Relaxed structures from a DFT study of Mg on Mo's site at the 1/2⟨111⟩ 71° mixed dislocation in Mo (Im-3m)

They can include metastable forms and reference structures, such as a clean host or a free molecule. Learned potentials proposed many of the starting structures, and made any amorphous part.

The defect in the dipole's cell (MgMo608), relaxed in PBEsol with the first 420 atoms held:
609
Lattice="37.2058 0 -0.4518 1.2365 31.0146 0.4354 0 0 8.1315" pbc="T T T"
Mo 25.064 1.937 -0.149
Mo 32.927 1.933 -0.083
Mo 28.993 4.07 -0.117
Mo 36.82 4.25 -0.085
Mo 21.181 4.267 -0.144
Mo 25.13 6.333 -0.12
Mo 32.86 6.316 -0.112
Mo 17.371 6.608 -0.111
Mo 28.992 8.49 -0.117
Mo 36.648 8.634 -0.127
Mo 21.357 8.67 -0.1
Mo 32.789 10.741 -0.128
Mo 25.204 10.775 -0.101
Mo 21.506 13.174 -0.055
Mo 13.905 9.036 0.001
Mo 17.725 11.089 -0.047
Mo 14.124 13.567 0.037
Mo 17.855 15.637 0.018
Mo 10.41 11.468 0.111
Mo 10.399 15.875 0.106
Mo 6.924 9.01 0.228
Mo 6.688 13.537 0.182
Mo 22.271 30.952 0.219
Mo 3.434 6.584 0.337
Mo 3.089 11.046 0.273
Mo 3.693 2.279 0.429
Mo 7.634 4.643 0.438
Mo 38.205 30.953 0.424
Mo 7.77 0.3 0.521
Mo 15.705 0.194 0.643
Mo 11.747 2.535 0.604
Mo 19.779 2.158 0.719
Mo 15.888 4.507 0.737
Mo 11.963 6.821 0.708
Mo 27.685 1.873 0.775
Mo 35.569 2.031 0.842
Mo 31.592 4.093 0.797
Mo 23.794 4.17 0.767
Mo 27.705 6.286 0.785
Mo 35.445 6.386 0.794
Mo 19.969 6.503 0.786
Mo 31.546 8.502 0.784
Mo 23.896 8.584 0.795
Mo 16.336 8.886 0.841
Mo 27.727 10.72 0.792
Mo 35.31 10.815 0.764
Mo 20.198 10.967 0.831
Mo 23.987 13.062 0.827
Mo 16.582 13.432 0.902
Mo 20.321 15.509 0.894
Mo 5.072 28.987 0.946
Mo 9.275 9.206 1.041
Mo 12.848 11.391 0.952
Mo 9.16 13.642 1.036
Mo 12.898 15.846 0.98
Mo 16.654 17.957 0.961
Mo 9.136 18.08 1.014
Mo 20.443 20.052 0.958
Mo 5.331 20.204 1.024
Mo 12.914 20.298 0.997
Mo 16.745 22.435 0.993
Mo 9.094 22.517 1.004
Mo 20.672 24.516 1.003
Mo 5.196 24.632 0.994
Mo 12.935 24.733 1.003
Mo 16.847 26.849 1.021
Mo 9.049 26.926 0.991
Mo 12.955 29.146 1.013
Mo 5.542 11.198 1.137
Mo 5.418 15.718 1.07
Mo 20.862 28.861 1.069
Mo 24.936 30.825 1.146
Mo 6.079 6.699 1.244
Mo 1.978 8.735 1.219
Mo 1.771 13.242 1.159
Mo 2.253 4.361 1.279
Mo 2.436 0.066 1.365
Mo 6.379 2.417 1.367
Mo 10.411 0.344 1.469
Mo 10.405 4.759 1.465
Mo 18.37 0.067 1.57
Mo 22.428 2.039 1.639
Mo 14.434 2.425 1.569
Mo 30.302 1.872 1.702
Mo 26.396 4.1 1.68
Mo 34.199 4.157 1.712
Mo 18.549 4.379 1.656
Mo 30.28 6.28 1.691
Mo 22.553 6.41 1.687
Mo 14.726 6.717 1.691
Mo 26.442 8.519 1.693
Mo 34.1 8.553 1.686
Mo 18.83 8.77 1.719
Mo 30.258 10.707 1.687
Mo 22.694 10.862 1.719
Mo 15.277 11.234 1.798
Mo 19.039 13.299 1.776
Mo 19.135 17.845 1.843
Mo 11.562 9.219 1.891
Mo 11.65 13.653 1.893
Mo 7.902 15.827 1.942
Mo 15.384 15.757 1.855
Mo 11.649 18.09 1.903
Mo 15.437 20.244 1.889
Mo 7.852 20.278 1.916
Mo 19.283 22.349 1.888
Mo 11.648 22.529 1.905
Mo 7.78 24.703 1.9
Mo 15.511 24.686 1.909
Mo 3.821 26.769 1.873
Mo 19.46 26.752 1.932
Mo 11.648 26.949 1.905
Mo 7.714 29.086 1.871
Mo 15.577 29.082 1.937
Mo 7.973 11.368 1.982
Mo 4.231 13.387 2.03
Mo 0.83 6.478 2.149
Mo 4.482 8.855 2.097
Mo 0.609 10.919 2.105
Mo 1.02 2.149 2.216
Mo 4.919 4.491 2.198
Mo 8.834 6.815 2.218
Mo 5.109 0.192 2.293
Mo 9.07 2.532 2.331
Mo 13.05 0.301 2.416
Mo 17.114 2.289 2.507
Mo 13.177 4.653 2.495
Mo 25.064 1.937 2.562
Mo 32.927 1.933 2.628
Mo 28.993 4.07 2.593
Mo 36.82 4.25 2.625
Mo 21.181 4.267 2.567
Mo 25.13 6.333 2.59
Mo 32.86 6.316 2.599
Mo 17.371 6.608 2.6
Mo 28.992 8.49 2.594
Mo 36.648 8.634 2.584
Mo 21.357 8.67 2.61
Mo 32.789 10.741 2.583
Mo 25.204 10.775 2.61
Mo 13.905 9.036 2.712
Mo 17.725 11.089 2.663
Mo 21.506 13.174 2.656
Mo 14.124 13.567 2.748
Mo 17.855 15.637 2.729
Mo 2.414 28.87 2.735
Mo 10.41 11.467 2.822
Mo 10.399 15.875 2.816
Mo 6.629 18.014 2.839
Mo 14.158 18.044 2.789
Mo 17.947 20.157 2.78
Mo 10.383 20.311 2.812
Mo 6.541 22.465 2.813
Mo 14.199 22.5 2.805
Mo 18.088 24.609 2.811
Mo 10.36 24.739 2.807
Mo 6.441 26.862 2.786
Mo 14.244 26.919 2.819
Mo 10.339 29.147 2.796
Mo 6.924 9.01 2.939
Mo 6.688 13.537 2.893
Mo 18.212 28.98 2.86
Mo 22.271 30.952 2.93
Mo 3.434 6.584 3.047
Mo 3.089 11.046 2.983
Mo 3.693 2.279 3.139
Mo 7.634 4.643 3.148
Mo 38.205 30.953 3.135
Mo 7.77 0.3 3.232
Mo 11.747 2.535 3.315
Mo 15.705 0.194 3.353
Mo 19.779 2.158 3.43
Mo 15.888 4.507 3.448
Mo 11.963 6.821 3.419
Mo 27.685 1.873 3.485
Mo 31.592 4.093 3.508
Mo 23.794 4.17 3.477
Mo 27.705 6.286 3.495
Mo 35.445 6.386 3.505
Mo 19.969 6.503 3.497
Mo 31.546 8.502 3.495
Mo 23.896 8.584 3.505
Mo 27.727 10.72 3.502
Mo 35.31 10.815 3.475
Mo 20.198 10.967 3.542
Mo 23.987 13.062 3.537
Mo 35.569 2.031 3.553
Mo 16.336 8.886 3.552
Mo 16.582 13.432 3.612
Mo 20.321 15.509 3.605
Mo 12.848 11.391 3.662
Mo 9.16 13.642 3.746
Mo 12.898 15.846 3.691
Mo 16.654 17.957 3.672
Mo 9.136 18.08 3.725
Mo 20.443 20.052 3.668
Mo 5.331 20.204 3.735
Mo 12.914 20.298 3.707
Mo 16.745 22.435 3.704
Mo 9.094 22.517 3.714
Mo 20.672 24.516 3.713
Mo 5.196 24.632 3.704
Mo 12.935 24.733 3.714
Mo 16.847 26.849 3.732
Mo 9.049 26.926 3.701
Mo 5.072 28.987 3.657
Mo 12.955 29.146 3.724
Mo 9.274 9.205 3.752
Mo 5.542 11.198 3.848
Mo 5.418 15.718 3.78
Mo 20.862 28.861 3.78
Mo 1.978 8.735 3.929
Mo 1.771 13.242 3.869
Mo 24.936 30.825 3.857
Mo 2.253 4.361 3.99
Mo 6.079 6.699 3.954
Mo 2.436 0.066 4.075
Mo 6.379 2.417 4.078
Mo 10.411 0.344 4.179
Mo 10.405 4.759 4.176
Mo 18.37 0.067 4.28
Mo 22.428 2.039 4.349
Mo 14.434 2.425 4.279
Mo 30.302 1.872 4.413
Mo 26.396 4.1 4.39
Mo 34.199 4.157 4.423
Mo 18.549 4.379 4.367
Mo 30.28 6.28 4.402
Mo 22.553 6.41 4.398
Mo 14.726 6.717 4.402
Mo 26.442 8.519 4.404
Mo 34.1 8.553 4.396
Mo 18.83 8.77 4.429
Mo 30.258 10.707 4.397
Mo 22.694 10.862 4.429
Mo 15.277 11.234 4.509
Mo 19.039 13.299 4.487
Mo 11.562 9.219 4.602
Mo 11.65 13.653 4.603
Mo 15.384 15.757 4.565
Mo 19.135 17.845 4.553
Mo 11.649 18.09 4.613
Mo 15.437 20.244 4.6
Mo 7.852 20.278 4.627
Mo 19.283 22.349 4.599
Mo 11.648 22.529 4.616
Mo 7.78 24.703 4.61
Mo 15.511 24.686 4.619
Mo 3.821 26.769 4.584
Mo 19.46 26.752 4.642
Mo 11.648 26.949 4.616
Mo 7.714 29.086 4.581
Mo 15.577 29.082 4.647
Mo 7.973 11.368 4.693
Mo 4.231 13.387 4.741
Mo 7.902 15.827 4.653
Mo 4.482 8.855 4.808
Mo 0.609 10.919 4.816
Mo 1.02 2.149 4.926
Mo 4.919 4.491 4.909
Mo 0.83 6.478 4.86
Mo 8.834 6.815 4.928
Mo 5.109 0.192 5.004
Mo 9.07 2.532 5.041
Mo 13.05 0.301 5.126
Mo 17.114 2.289 5.218
Mo 13.177 4.653 5.205
Mo 25.064 1.937 5.272
Mo 32.927 1.933 5.338
Mo 28.993 4.07 5.304
Mo 36.82 4.25 5.336
Mo 21.181 4.267 5.277
Mo 25.13 6.333 5.301
Mo 32.86 6.316 5.309
Mo 17.371 6.608 5.31
Mo 28.992 8.49 5.304
Mo 36.648 8.634 5.294
Mo 21.357 8.67 5.321
Mo 32.788 10.741 5.293
Mo 25.204 10.775 5.32
Mo 13.905 9.036 5.422
Mo 17.725 11.089 5.374
Mo 21.506 13.174 5.366
Mo 17.855 15.637 5.439
Mo 2.414 28.87 5.445
Mo 10.41 11.467 5.532
Mo 14.124 13.567 5.459
Mo 10.399 15.875 5.527
Mo 14.158 18.044 5.5
Mo 17.947 20.157 5.49
Mo 10.383 20.311 5.522
Mo 6.541 22.465 5.524
Mo 14.199 22.5 5.516
Mo 18.088 24.609 5.522
Mo 10.36 24.739 5.518
Mo 6.441 26.862 5.497
Mo 14.244 26.919 5.529
Mo 10.339 29.147 5.507
Mo 6.924 9.01 5.649
Mo 6.688 13.537 5.603
Mo 6.629 18.014 5.55
Mo 18.212 28.98 5.57
Mo 22.271 30.952 5.64
Mo 3.089 11.046 5.694
Mo 3.693 2.279 5.85
Mo 3.434 6.584 5.758
Mo 38.205 30.953 5.845
Mo 7.77 0.3 5.942
Mo 7.634 4.642 5.859
Mo 11.747 2.535 6.025
Mo 15.705 0.194 6.064
Mo 19.779 2.158 6.14
Mo 11.963 6.821 6.129
Mo 27.685 1.873 6.196
Mo 31.592 4.093 6.218
Mo 23.794 4.17 6.188
Mo 15.888 4.507 6.158
Mo 27.705 6.286 6.206
Mo 35.445 6.386 6.215
Mo 19.969 6.503 6.207
Mo 31.546 8.502 6.205
Mo 23.896 8.584 6.216
Mo 27.727 10.72 6.213
Mo 35.31 10.815 6.185
Mo 23.987 13.062 6.248
Mo 35.569 2.031 6.263
Mo 16.336 8.886 6.262
Mo 20.198 10.967 6.252
Mo 16.582 13.432 6.323
Mo 20.321 15.509 6.315
Mo 12.848 11.39 6.373
Mo 12.898 15.846 6.401
Mo 16.654 17.957 6.382
Mo 9.136 18.08 6.435
Mo 20.443 20.052 6.379
Mo 5.331 20.204 6.445
Mo 12.914 20.298 6.418
Mo 16.745 22.435 6.415
Mo 9.094 22.517 6.425
Mo 20.672 24.516 6.424
Mo 5.196 24.632 6.415
Mo 12.935 24.733 6.424
Mo 16.847 26.849 6.442
Mo 9.049 26.926 6.412
Mo 5.072 28.987 6.367
Mo 12.955 29.146 6.434
Mo 9.274 9.206 6.463
Mo 9.16 13.642 6.457
Mo 5.418 15.718 6.491
Mo 20.862 28.861 6.49
Mo 1.978 8.735 6.64
Mo 5.542 11.198 6.558
Mo 1.771 13.242 6.58
Mo 24.936 30.826 6.567
Mo 2.253 4.361 6.7
Mo 6.079 6.699 6.665
Mo 2.436 0.066 6.786
Mo 6.379 2.417 6.789
Mo 10.411 0.344 6.89
Mo 10.405 4.758 6.887
Mo 18.37 0.067 6.991
Mo 14.434 2.425 6.99
Mo 30.302 1.872 7.124
Mo 22.428 2.039 7.06
Mo 26.396 4.1 7.101
Mo 34.199 4.157 7.134
Mo 18.549 4.379 7.078
Mo 30.28 6.28 7.113
Mo 22.553 6.41 7.109
Mo 14.726 6.717 7.113
Mo 26.442 8.519 7.115
Mo 34.1 8.553 7.107
Mo 18.83 8.77 7.14
Mo 30.258 10.707 7.108
Mo 22.694 10.862 7.14
Mo 15.277 11.234 7.22
Mo 19.039 13.299 7.198
Mo 11.562 9.219 7.313
Mo 11.65 13.653 7.314
Mo 15.384 15.757 7.276
Mo 19.135 17.845 7.264
Mo 11.649 18.09 7.324
Mo 15.437 20.244 7.311
Mo 7.852 20.278 7.338
Mo 19.283 22.349 7.31
Mo 11.648 22.529 7.327
Mo 7.78 24.703 7.321
Mo 15.511 24.686 7.33
Mo 3.821 26.769 7.295
Mo 11.648 26.949 7.327
Mo 7.714 29.086 7.292
Mo 7.973 11.368 7.404
Mo 7.902 15.827 7.364
Mo 19.46 26.752 7.353
Mo 15.577 29.082 7.358
Mo 4.482 8.855 7.519
Mo 0.609 10.919 7.527
Mo 4.231 13.387 7.452
Mo 1.02 2.149 7.637
Mo 4.919 4.491 7.62
Mo 0.83 6.478 7.571
Mo 8.834 6.815 7.639
Mo 5.109 0.192 7.715
Mo 13.05 0.301 7.837
Mo 9.07 2.532 7.752
Mo 17.114 2.289 7.929
Mo 13.177 4.653 7.916
Mo 14.158 18.044 8.211
Mo 17.947 20.157 8.201
Mo 10.383 20.311 8.233
Mo 6.541 22.465 8.235
Mo 14.199 22.5 8.227
Mo 18.088 24.609 8.233
Mo 10.36 24.739 8.229
Mo 6.441 26.862 8.208
Mo 14.244 26.919 8.24
Mo 2.414 28.87 8.156
Mo 10.339 29.147 8.218
Mo 6.629 18.014 8.261
Mo 18.212 28.98 8.281
Mo 36.504 13.108 -0.169
Mo 32.739 15.194 -0.152
Mo 28.991 12.929 -0.114
Mo 25.258 15.263 -0.066
Mo 21.603 17.72 0.012
Mo 25.366 19.787 -0.009
Mo 21.809 22.248 0.071
Mo 25.916 24.3 0.094
Mo 22.092 26.64 0.132
Mo 2.95 15.581 0.201
Mo 26.206 28.595 0.219
Mo 30.232 26.263 0.321
Mo 30.231 30.676 0.319
Mo 34.261 28.599 0.42
Mo 34.553 24.311 0.546
Mo 35.22 15.303 0.719
Mo 35.103 19.814 0.658
Mo 31.504 12.939 0.774
Mo 27.745 15.177 0.81
Mo 31.48 17.371 0.755
Mo 27.795 19.636 0.831
Mg 31.374 21.841 0.772
Mo 24.061 17.587 0.887
Mo 24.311 22.133 0.945
Mo 1.454 22.284 1.025
Mo 1.181 26.656 0.961
Mo 1.664 17.776 1.084
Mo 28.659 24.21 1.083
Mo 24.752 26.513 1.05
Mo 28.893 28.483 1.182
Mo 32.872 30.718 1.267
Mo 33.003 26.366 1.352
Mo 36.948 28.738 1.359
Mo 37.551 19.972 1.519
Mo 37.204 24.432 1.453
Mo 37.692 15.436 1.589
Mo 33.953 17.476 1.616
Mo 33.771 21.989 1.596
Mo 26.482 12.974 1.709
Mo 34.012 13.005 1.66
Mo 30.241 15.146 1.682
Mo 26.523 17.457 1.75
Mo 30.223 19.537 1.683
Mo 22.787 15.382 1.77
Mo 22.918 19.93 1.835
Mo 26.745 21.987 1.796
Mo 3.996 22.384 1.916
Mo 23.271 24.41 1.898
Mo 4.138 17.908 1.96
Mo 27.459 26.369 2.005
Mo 23.527 28.73 1.991
Mo 27.591 30.718 2.083
Mo 31.572 28.486 2.165
Mo 35.532 30.825 2.204
Mo 31.789 24.171 2.277
Mo 35.717 26.524 2.301
Mo 36.161 22.159 2.405
Mo 36.503 13.111 2.54
Mo 36.41 17.629 2.473
Mo 32.66 19.665 2.506
Mo 28.991 12.928 2.596
Mo 32.739 15.193 2.559
Mo 25.258 15.264 2.643
Mo 28.997 17.369 2.605
Mo 29.113 21.809 2.58
Mo 21.603 17.72 2.722
Mo 25.368 19.787 2.701
Mo 2.828 20.099 2.847
Mo 21.812 22.249 2.78
Mo 25.915 24.302 2.807
Mo 2.605 24.541 2.802
Mo 22.092 26.64 2.842
Mo 2.951 15.581 2.911
Mo 26.208 28.594 2.931
Mo 30.232 26.263 3.025
Mo 30.229 30.676 3.028
Mo 34.262 28.601 3.129
Mo 34.557 24.32 3.259
Mo 35.222 15.299 3.431
Mo 35.103 19.807 3.371
Mo 31.504 12.94 3.486
Mo 27.742 15.171 3.52
Mo 31.483 17.37 3.469
Mo 27.793 19.631 3.548
Mo 31.379 21.809 3.496
Mo 24.062 17.587 3.597
Mo 24.305 22.131 3.656
Mo 1.464 22.283 3.738
Mo 1.181 26.655 3.672
Mo 1.664 17.776 3.796
Mo 28.689 24.202 3.788
Mo 24.753 26.512 3.761
Mo 28.894 28.486 3.894
Mo 32.87 30.719 3.976
Mo 33.003 26.376 4.053
Mo 36.949 28.739 4.068
Mo 37.552 19.974 4.227
Mo 37.203 24.432 4.162
Mo 37.694 15.436 4.299
Mo 33.948 17.485 4.32
Mo 33.724 22.002 4.286
Mo 26.483 12.976 4.421
Mo 34.011 13.002 4.369
Mo 30.24 15.146 4.39
Mo 30.232 19.549 4.39
Mo 22.786 15.382 4.48
Mo 26.522 17.452 4.458
Mo 22.915 19.927 4.544
Mo 26.75 21.984 4.49
Mo 3.99 22.384 4.626
Mo 23.27 24.413 4.607
Mo 4.138 17.908 4.67
Mo 27.468 26.363 4.715
Mo 23.527 28.73 4.702
Mo 27.591 30.719 4.794
Mo 31.571 28.49 4.876
Mo 35.531 30.825 4.917
Mo 31.801 24.232 4.964
Mo 35.717 26.526 5.014
Mo 36.151 22.16 5.12
Mo 36.407 17.628 5.187
Mo 32.671 19.641 5.231
Mo 28.991 12.927 5.308
Mo 36.503 13.11 5.252
Mo 32.741 15.193 5.273
Mo 28.996 17.373 5.32
Mo 29.079 21.789 5.306
Mo 25.256 15.262 5.355
Mo 21.604 17.72 5.433
Mo 25.367 19.788 5.412
Mo 21.813 22.247 5.492
Mo 25.919 24.299 5.517
Mo 2.605 24.543 5.516
Mo 2.95 15.581 5.622
Mo 2.829 20.097 5.561
Mo 22.093 26.64 5.553
Mo 26.207 28.594 5.64
Mo 30.234 26.271 5.739
Mo 30.231 30.676 5.741
Mo 34.263 28.603 5.84
Mo 34.563 24.318 5.967
Mo 35.223 15.297 6.139
Mo 35.103 19.816 6.073
Mo 31.504 12.941 6.195
Mo 27.744 15.175 6.228
Mo 31.475 17.374 6.174
Mo 31.361 21.84 6.162
Mo 24.062 17.587 6.306
Mo 27.795 19.625 6.256
Mo 24.299 22.133 6.361
Mo 1.456 22.283 6.446
Mo 1.18 26.655 6.382
Mo 1.663 17.775 6.504
Mo 28.707 24.198 6.502
Mo 24.754 26.51 6.472
Mo 28.892 28.485 6.604
Mo 32.872 30.72 6.688
Mo 33.01 26.38 6.77
Mo 36.948 28.739 6.78
Mo 37.55 19.972 6.939
Mo 37.201 24.433 6.875
Mo 37.691 15.437 7.011
Mo 33.949 17.483 7.035
Mo 33.686 21.996 7.003
Mo 26.482 12.976 7.132
Mo 34.012 13.003 7.082
Mo 30.241 15.146 7.103
Mo 30.247 19.579 7.114
Mo 22.786 15.382 7.191
Mo 26.519 17.453 7.171
Mo 26.732 21.978 7.202
Mo 22.915 19.929 7.256
Mo 3.993 22.384 7.338
Mo 23.268 24.412 7.32
Mo 4.139 17.907 7.382
Mo 27.463 26.368 7.421
Mo 23.527 28.73 7.412
Mo 27.59 30.718 7.505
Mo 31.794 24.229 7.649
Mo 31.572 28.486 7.588
Mo 35.533 30.827 7.627
Mo 35.716 26.522 7.725
Mo 36.157 22.161 7.821
Mo 36.408 17.63 7.894
Mo 32.681 19.631 7.933
Mo 28.992 17.367 8.024
Mo 29.031 21.807 8.001
Mo 2.605 24.54 8.224
Mo 2.826 20.1 8.269
